Relaxed structures: amorphous Sn60Al40 oxide

A learned potential made each cell by melting and quenching, and DFT then relaxed it at 0 K.

A cell of the glass, with its volume free (Al14O63Sn21), relaxed in r2SCAN+rVV10:
98
Lattice="10.5152 0 0 0 10.5152 0 0 0 10.5152" pbc="T T T"
O 1.636 1.888 0.014
Sn 6.106 2.856 0.086
O 3.369 6.911 0.09
Sn 3.019 0.467 0.161
O 10.482 3.676 0.305
O 4.435 1.898 0.508
O 4.525 9.596 0.528
O 0.547 6.296 0.674
O 5.304 4.768 0.795
Sn 9.28 5.412 0.839
Sn 8.518 9.537 0.848
Sn 9.362 2.182 1.247
Sn 1.747 3.46 1.493
O 7.931 6.662 1.592
Sn 3.695 8.069 1.617
O 1.65 8.241 1.62
O 7.997 0.801 1.853
O 6.142 2.772 2.142
O 8.634 3.89 2.133
O 2.988 0.852 2.215
Al 4.466 1.996 2.29
Al 4.646 4.899 2.437
Al 1.094 6.633 2.358
O 6.973 8.969 2.378
O 0.409 2.145 2.584
O 3.504 3.511 2.567
O 0.989 4.881 2.764
O 3.698 6.335 2.803
O 9.373 9.162 2.846
Al 8.226 7.689 3.006
Al 7.267 3.673 3.332
O 9.896 6.784 3.301
Sn 6.926 0.2 3.405
O 5.093 0.879 3.549
O 3.8 8.731 3.52
O 5.932 4.899 3.614
O 1.626 7.287 3.994
Sn 3.309 0.045 4.113
Sn 0.316 8.75 4.126
O 1.286 10.466 4.137
O 7.564 2.133 4.217
Al 0.727 1.738 4.334
O 8.13 4.795 4.532
Sn 10.093 5.088 4.453
Al 3.333 7.084 4.56
O 7.676 7.472 4.723
O 2.551 1.987 4.877
Al 6.596 6.011 4.859
O 0.595 3.473 5.029
O 5.013 7.047 5.181
O 7.623 10.265 5.205
O 2.63 5.322 5.43
O 9.945 1.233 5.491
Al 2.3 3.623 5.585
Al 8.198 1.392 5.653
O 10.162 9.037 5.955
O 4.007 10.328 5.966
O 4.905 2.863 6.245
O 10.34 6.075 6.18
O 2.656 7.828 6.273
Sn 8.188 8.693 6.432
O 6.287 5.524 6.526
Sn 3.653 1.482 6.946
Al 10.467 0.356 6.962
O 7.354 1.801 7.136
Sn 1.698 6.189 7.106
O 1.674 0.221 7.165
Sn 6.495 3.679 7.194
Sn 5.096 7.092 7.2
O 2.363 3.025 7.335
O 6.37 8.804 7.345
O 8.419 4.1 7.352
O 8.463 7.177 7.71
O 8.94 10.263 7.682
Al 9.31 5.53 7.773
O 3.588 5.783 7.869
Sn 2.422 9.093 7.917
O 10.318 1.892 8.145
O 0.5 4.937 8.252
O 1.214 7.573 8.543
O 4.189 8.432 8.456
O 3.946 0.515 8.713
Sn 8.458 1.378 8.825
O 5.437 3.708 8.914
Sn 1.132 3.203 8.996
O 5.924 6.519 9.027
Sn 5.602 9.697 9.163
Al 7.587 7.127 9.306
O 6.623 0.862 9.617
O 8.603 5.686 9.55
Sn 4.26 5.388 9.718
O 1.866 9.547 9.873
O 7.166 8.724 10.024
O 8.065 2.906 10.198
O 2.575 4.221 10.214
O 9.516 0.619 10.446
Al 0.925 7.968 10.378
O 9.713 8.341 10.427

A cell of the glass, with its volume free (Al14O63Sn21), relaxed in r2SCAN+rVV10:
98
Lattice="10.4946 0 0 0 10.4946 0 0 0 10.4946" pbc="T T T"
Al 1.169 4.907 0.123
Al 7.983 1.133 0.27
Al 8.815 8.916 0.337
O 2.605 10.154 0.563
Al 9.352 6.29 0.681
Sn 3.905 8.605 0.697
Sn 0.705 0.152 1.119
O 7.741 5.563 1.111
O 4.547 2.658 1.176
O 10.093 4.757 1.169
Sn 3.991 4.583 1.378
O 8.964 10.379 1.528
O 8.529 2.168 1.731
O 1.983 4.511 1.714
O 9.346 7.724 1.772
O 2.833 7.537 2.055
O 6.405 1.011 2.35
Sn 8.459 4.046 2.296
O 5.212 8.765 2.276
O 1.174 1.61 2.377
O 5.05 5.855 2.503
Al 5.18 2.397 2.87
O 0.973 9.629 2.932
Al 8.141 0.81 2.992
O 6.51 3.707 2.953
O 3.668 0.708 3.174
Sn 1.398 3.46 3.327
O 3.721 3.573 3.418
Sn 4.176 7.41 3.524
Sn 10.336 8.075 3.472
Sn 5.37 10.285 3.616
Al 2.01 0.504 3.735
O 8.059 5.576 3.715
O 9.894 3.713 3.827
Al 6.271 5.34 3.751
O 7.312 9.905 4.089
O 0.291 6.363 4.283
O 6.021 7.072 4.526
O 9.143 1.072 4.578
O 5.595 1.698 4.621
O 1.65 1.996 4.689
O 3.266 6.237 4.818
O 4.236 9.065 4.802
Al 3.622 4.462 5
O 1.784 4.406 5.106
O 5.436 4.711 5.217
O 9.611 8.743 5.205
Sn 9.182 5.061 5.265
O 1.593 10.23 5.486
Al 1.61 6.121 5.691
Sn 8.189 10.194 5.866
Sn 0.282 1.489 5.969
Sn 5.795 2.925 6.13
O 7.788 3.682 6.08
O 1.706 7.849 6.137
O 3.792 3.253 6.374
O 8.15 6.485 6.532
Sn 6.216 7.155 6.491
Al 0.401 9.034 6.524
Sn 3.199 9.27 6.504
O 0.061 5.453 6.705
O 9.873 10.494 7.006
O 7.195 1.11 7.11
O 6.926 9.016 7.06
O 9.884 2.75 7.265
O 4.401 7.84 7.269
O 4.284 0.259 7.435
O 2.667 5.525 7.417
O 1.605 1.814 7.61
Sn 2.575 3.579 7.936
O 10.323 8.065 7.943
Sn 8.019 2.982 8.018
O 6.015 3.208 8.118
O 5.819 5.956 8.079
Sn 9.447 6.332 8.144
O 1.839 9.565 8.11
Sn 6.186 10.393 8.543
Sn 3.87 6.499 8.753
Al 0.176 2.244 8.865
O 8.323 4.847 8.931
Sn 2.891 0.507 9.154
O 3.655 2.397 9.203
O 0.956 3.805 9.235
Al 1.025 8.245 9.265
O 9 2.047 9.544
O 2.655 7.768 9.706
O 4.676 9.906 9.775
O 6.45 1.537 9.924
Al 5.237 2.781 9.944
Sn 6.729 5.937 9.929
O 0.294 6.421 9.916
O 8.362 7.314 9.89
O 7.732 9.966 9.891
O 1.029 1.189 9.95
O 3.011 5.125 10.085
O 5.141 7.178 10.281
O 5.524 4.463 10.391
O 0.044 9.145 10.412

A cell of the glass, with its volume free (Al14O63Sn21), relaxed in r2SCAN+rVV10:
98
Lattice="10.5443 0 0 0 10.5443 0 0 0 10.5443" pbc="T T T"
Al 8.905 10.361 0.096
Sn 8.699 7.454 0.228
O 4.635 0.382 0.323
O 8.266 3.507 0.355
Sn 6.556 4.659 0.448
O 9.782 1.367 0.629
Sn 1.135 2.167 0.56
O 0.627 4.093 0.639
Sn 3.037 9.597 0.581
Sn 1.533 6.023 0.664
O 4.846 8.515 0.813
O 10.114 6.289 0.995
O 9.802 9.027 0.986
O 3.08 2.193 1.306
O 2.489 7.731 1.288
O 5.886 2.891 1.545
O 5.429 5.892 1.549
Sn 7.91 1.94 1.632
Sn 9.592 4.486 1.849
Al 4.146 7.088 1.761
O 7.827 10.517 1.764
O 7.76 5.168 2.07
O 2.816 5.436 2.077
O 7.768 7.741 2.06
O 2.359 10.292 2.356
O 1.282 2.491 2.73
Sn 8.87 9.251 2.939
Al 2.865 1.484 2.977
O 9.267 2.856 2.954
Sn 6.705 6.479 3.196
O 10.3 0.088 3.436
O 0.204 5.308 3.422
O 4.873 7.502 3.381
O 7.075 1.816 3.604
Sn 5.43 2.971 3.655
O 3.491 3.2 3.735
Al 1.264 9.639 3.655
O 4.435 0.973 3.823
Sn 2.089 4.581 3.827
O 10.469 8.167 3.779
Sn 0.129 1.939 4.246
O 6.183 4.798 4.303
Al 10.015 6.583 4.442
O 7.579 9.074 4.404
O 8.297 6.238 4.517
O 1.907 0.742 4.585
O 2.258 8.648 4.794
O 2.886 5.934 4.996
Sn 4.038 7.52 5.185
O 1.092 3.466 5.352
Sn 7.609 1.847 5.52
Sn 3.655 0.641 5.654
O 5.714 2.572 5.723
Al 7.473 5.076 5.701
O 9.557 1.388 5.783
O 8.53 3.654 5.768
O 5.981 7.263 5.902
Al 6.69 9.01 5.866
O 4.735 9.368 6.024
O 0.206 6.62 6.112
Al 1.351 7.983 6.172
O 6.859 0.201 6.377
O 3.339 2.424 6.572
O 2.873 7.615 7.042
O 0.331 9.122 7.045
O 6.168 4.946 7.069
O 8.312 5.92 7.094
Al 9.557 2.75 7.152
O 7.704 8.523 7.346
O 2.88 10.416 7.334
Sn 4.904 3.518 7.359
Sn 1.796 3.347 7.509
O 3.299 4.768 7.521
Al 9.954 5.938 7.623
O 7.979 2.179 7.731
O 0.511 1.786 7.795
O 10.479 4.249 7.781
Sn 6.666 6.764 7.94
Al 9.343 8.766 7.963
Al 3.982 9.027 7.985
Sn 6.77 0.714 8.307
Al 3.243 6.358 8.295
Sn 1.15 10.467 8.422
O 5.137 1.867 8.466
O 4.783 7.214 8.512
O 5.488 9.714 8.723
O 9.752 7.267 8.836
O 9.669 10.166 8.976
O 1.898 6.067 9.321
O 2.673 8.937 9.25
O 2.458 2.796 9.42
O 5.11 4.091 9.701
O 7.341 6.166 9.82
O 7.593 8.947 10.094
O 7.227 0.778 10.211
O 1.61 0.376 10.32
Sn 4.326 2.314 10.343
Al 5.976 9.675 10.536

A cell of the glass, with its volume free (Al14O63Sn21), relaxed in r2SCAN+rVV10:
98
Lattice="10.4388 0 0 0 10.4388 0 0 0 10.4388" pbc="T T T"
O 0.244 3.075 0.08
Sn 7.803 8.572 0.073
O 3.182 3.528 0.191
Sn 0.442 6.669 0.167
Sn 6.16 5.84 0.283
O 1.27 8.513 0.274
Sn 2.925 9.78 0.382
Sn 4.963 2.452 0.702
O 2.151 5.702 0.745
O 6.084 7.773 0.702
Al 0.019 9.485 1.146
O 9.473 7.834 1.233
O 6.894 10.007 1.269
O 4.043 0.788 1.396
O 9.958 5.423 1.56
O 3.932 8.532 1.615
Al 10.284 3.688 1.695
O 4.583 5.668 1.727
Al 2.934 4.391 1.922
O 1.498 10.287 1.895
Sn 8.014 1.225 1.955
O 7.194 5.489 2.002
Al 5.819 8.795 2.194
O 6.248 2.065 2.252
O 9.397 10.184 2.368
O 1.431 3.419 2.514
O 4.17 3.253 2.583
Al 3.495 7.072 2.555
O 9.073 2.862 2.661
Sn 8.798 6.475 2.973
O 7.413 8.11 2.977
Sn 4.586 1.374 3.337
O 2.934 5.513 3.345
O 1.987 7.74 3.356
Sn 5.835 5.419 3.511
O 5.135 9.865 3.563
O 4.969 7.309 3.731
Al 8.534 9.294 3.726
Sn 1.93 9.697 3.805
O 7.805 0.439 4.029
O 2.615 1.21 3.987
Al 1.535 2.616 4.104
O 10.272 5.198 4.081
O 9.536 7.903 4.337
O 7.749 5.378 4.416
Sn 1.602 5.796 4.717
O 5.404 1.792 5.047
O 0.042 2.216 5.028
Sn 9.077 3.79 4.97
O 0.319 9.894 4.953
O 2.071 3.858 5.288
O 5.183 4.741 5.268
Sn 5.001 8.823 5.302
O 7.494 2.807 5.498
O 3.042 9.321 5.498
O 7.032 8.947 5.602
Sn 7.098 0.758 5.859
Al 10.358 8.309 5.984
Al 5.767 3.221 6.075
O 1.311 7.139 6.08
Sn 0.384 0.778 6.566
O 4.315 7.473 6.662
O 5.313 10.307 6.744
O 9.704 4.467 6.802
O 8.88 10.375 6.755
O 2.228 1.496 6.877
Al 2.667 3.331 6.894
O 4.305 2.698 7.099
Sn 5.18 5.748 7.213
O 6.914 6.72 7.205
O 9.217 7.58 7.152
Al 7.636 8.371 7.162
O 3.273 5.04 7.282
O 0.831 9.332 7.343
Sn 2.544 8.272 7.412
O 6.304 4.13 7.564
O 7.186 1.649 7.738
Sn 4.023 0.865 7.964
Sn 8.594 5.743 7.978
O 10.121 1.824 8.194
O 1.675 3.574 8.485
Al 10.153 3.623 8.724
O 7.369 9.29 8.662
Sn 8.554 0.621 8.801
O 3.602 9.426 8.782
O 2.043 7.009 8.852
Al 6.868 2.983 8.954
O 8.406 3.938 8.964
O 10.367 5.51 9.087
O 4.762 5.998 9.238
O 5.26 1.697 9.343
Sn 2.866 5.277 9.267
O 2.411 0.97 9.673
O 7.859 6.602 9.73
Al 1.809 2.533 9.975
O 9.454 9.853 10.129
O 7.89 1.756 10.343
O 6.109 3.885 10.353

A cell of the glass, with its volume free (Al14O63Sn21), relaxed in r2SCAN+rVV10:
98
Lattice="10.4588 0 0 0 10.4588 0 0 0 10.4588" pbc="T T T"
O 7.303 2.113 0.205
O 0.957 5.123 0.303
O 1.385 7.644 0.27
O 10.126 2.285 0.429
O 3.445 4.688 0.408
O 8.799 7.866 0.427
O 6.342 6.461 0.511
O 3.903 7.261 0.775
Sn 10.167 6.51 0.889
Sn 8.625 0.923 1.166
O 2.729 1.797 1.222
Sn 1.275 3.231 1.22
O 3.982 9.903 1.337
Sn 7.623 3.908 1.399
O 6.171 8.835 1.422
O 8.562 5.654 1.972
O 5.771 3.859 2.089
Sn 4.431 5.421 2.112
Sn 7.426 7.411 2.072
O 9.919 10.347 2.131
Al 3.283 8.36 2.18
O 7.064 0.625 2.549
O 8.647 2.626 2.504
Al 5.474 10.19 2.465
O 0.176 7.156 2.711
O 1.904 9.447 2.701
O 1.011 4.41 2.863
O 2.928 6.673 2.888
Sn 2.569 0.883 3.018
O 4.591 1.219 3.095
O 0.959 2.024 3.07
O 5.844 6.534 3.167
Sn 10.442 9.024 3.404
O 3.824 4.148 3.611
O 8.333 8.413 3.6
O 4.408 8.979 3.574
Al 5.067 2.833 3.68
Al 7.884 1.695 3.898
Sn 1.314 6.07 4.031
Al 0.371 3.29 4.302
O 6.683 2.884 4.444
O 1.424 8.011 4.844
O 10.266 4.972 4.907
O 7.791 0.321 5.047
O 2.477 0.395 5.017
O 9.368 2.372 4.957
O 7.536 5.438 5.233
Sn 5.835 6.543 5.166
Sn 3.311 9.033 5.31
O 10.173 9.864 5.267
O 4.293 2.456 5.36
Al 8.231 8.981 5.418
O 1.762 3.055 5.456
Al 3.425 4.071 5.542
O 2.466 5.632 5.612
O 5.155 4.801 5.856
O 9.474 7.607 5.854
Al 6.704 3.871 5.95
O 6.778 8.104 5.998
O 4.325 7.524 6.151
Al 2.131 1.584 6.337
Sn 9.218 0.988 6.388
Al 0.44 8.573 6.374
O 4.874 10.143 6.398
Sn 9.146 5.737 6.49
Al 4.87 1.43 6.652
O 2.127 9 6.98
O 6.368 2.27 7.082
O 0.67 1.045 7.208
O 8.396 9.762 7.194
Al 1.966 5.537 7.344
O 7.698 4.41 7.421
O 3.134 4.232 7.478
O 3.379 1.574 7.619
O 0.273 5.508 7.609
Sn 5.512 8.64 7.551
O 9.048 2.106 8.104
O 8.23 6.898 8.212
O 0.069 8.504 8.192
O 2.533 6.582 8.685
O 5.305 6.978 8.693
Sn 7.311 2.838 8.803
Sn 1.94 8.544 8.937
Sn 8.643 8.786 8.956
Sn 3.754 3.37 9.117
O 5.676 4.117 9.097
Sn 6.851 5.767 9.088
Sn 0.28 1.437 9.17
O 4.002 9.137 9.223
O 6.603 9.078 9.235
O 1.804 2.828 9.572
O 1.651 10.429 9.7
O 4.835 1.817 9.763
O 9.242 0.049 9.853
O 8.159 4.469 10
Sn 3.501 0.503 10.199
Al 2.496 6.191 10.433
Al 5.363 8.021 10.352

A cell of the glass, with its volume free (Al14O63Sn21), relaxed in r2SCAN+rVV10:
98
Lattice="10.4603 0 0 0 10.4603 0 0 0 10.4603" pbc="T T T"
O 8.84 3.986 0.127
O 3.905 5.534 0.06
O 6.479 5.56 0.11
Al 6.398 1.864 0.305
O 0.611 0.169 0.432
Sn 7.563 7.371 0.416
O 3.141 0.416 0.83
O 1.9 2.846 0.802
Sn 0.193 3.991 0.846
Al 3.317 7.118 0.768
O 1.671 7.82 0.824
O 8.366 9.327 0.806
O 4.994 2.683 0.999
O 9.497 6.839 0.987
O 4.454 8.475 1.118
O 7.572 1.475 1.557
Sn 5.2 4.779 1.556
Sn 1.71 9.634 1.886
Sn 3.34 2.083 2.037
O 0.944 5.484 2.175
O 6.606 7.258 2.238
O 9.687 3.015 2.365
O 3.819 6.43 2.418
Al 7.992 10.187 2.396
O 6.86 4.307 2.499
Al 7.868 2.899 2.588
Al 10.29 6.86 2.587
O 3.745 3.896 2.766
Al 5.126 8.442 2.76
O 6.199 10.016 2.819
O 0.344 8.525 2.908
O 1.719 1.113 3.039
O 3.307 9.135 3.139
O 9.409 0.459 3.434
Sn 2.544 5.239 3.532
O 4.216 1.369 3.679
O 8.368 8.77 3.654
O 9.29 6.239 3.922
Al 5.825 0.774 4.042
Sn 0.084 2.099 3.972
O 7.007 2.083 4.041
Sn 7.393 7.073 4.211
O 1.213 3.825 4.289
Al 9.936 9.376 4.334
O 5.469 7.848 4.421
Sn 3.046 10.418 4.616
O 9.091 3.534 4.819
O 1.445 6.473 4.788
O 1.158 9.865 4.839
O 6.868 5.331 5.24
O 3.807 5.462 5.154
Sn 10.326 5.079 5.368
O 5.196 10.337 5.448
Sn 7.304 3.247 5.693
O 0.014 1.498 5.9
Al 5.32 5.279 6.11
O 7.333 7.944 6.136
Al 5.556 8.543 6.111
O 3.374 8.839 6.124
O 5.38 3.46 6.236
Sn 2.875 6.957 6.151
O 9.871 9.215 6.207
O 2.605 0.808 6.378
Al 0.805 0.006 6.484
O 7.877 1.48 6.63
O 10.086 6.364 6.825
O 0.576 3.871 6.911
O 4.954 6.951 6.861
Al 4.065 0.173 7.185
O 8.378 3.893 7.444
Sn 8.931 7.837 7.402
Sn 9.696 2.285 7.625
O 5.181 1.445 7.678
O 5.399 9.462 7.723
O 2.829 5.847 7.788
O 5.649 4.916 8.047
Sn 6.91 0.5 8.099
Al 5.021 3.13 8.077
O 0.502 0.465 8.223
Sn 1.746 4.34 8.418
O 8.115 9.387 8.418
O 3.263 3.043 8.663
O 3.21 0.031 8.788
Sn 4.828 6.489 8.916
O 8.255 6.562 8.98
O 10.35 8.267 9.067
O 8.599 1.338 9.173
O 0.545 2.82 9.234
Sn 7.635 4.614 9.171
O 6.433 2.933 9.323
O 3.427 7.824 9.403
O 6.074 7.944 9.639
Sn 1.95 1.326 9.677
Sn 9.547 10.058 9.701
Sn 4.611 9.438 9.843
O 0.879 5.422 9.892
O 6.063 0.324 10.013
Al 0.379 7.089 10.249
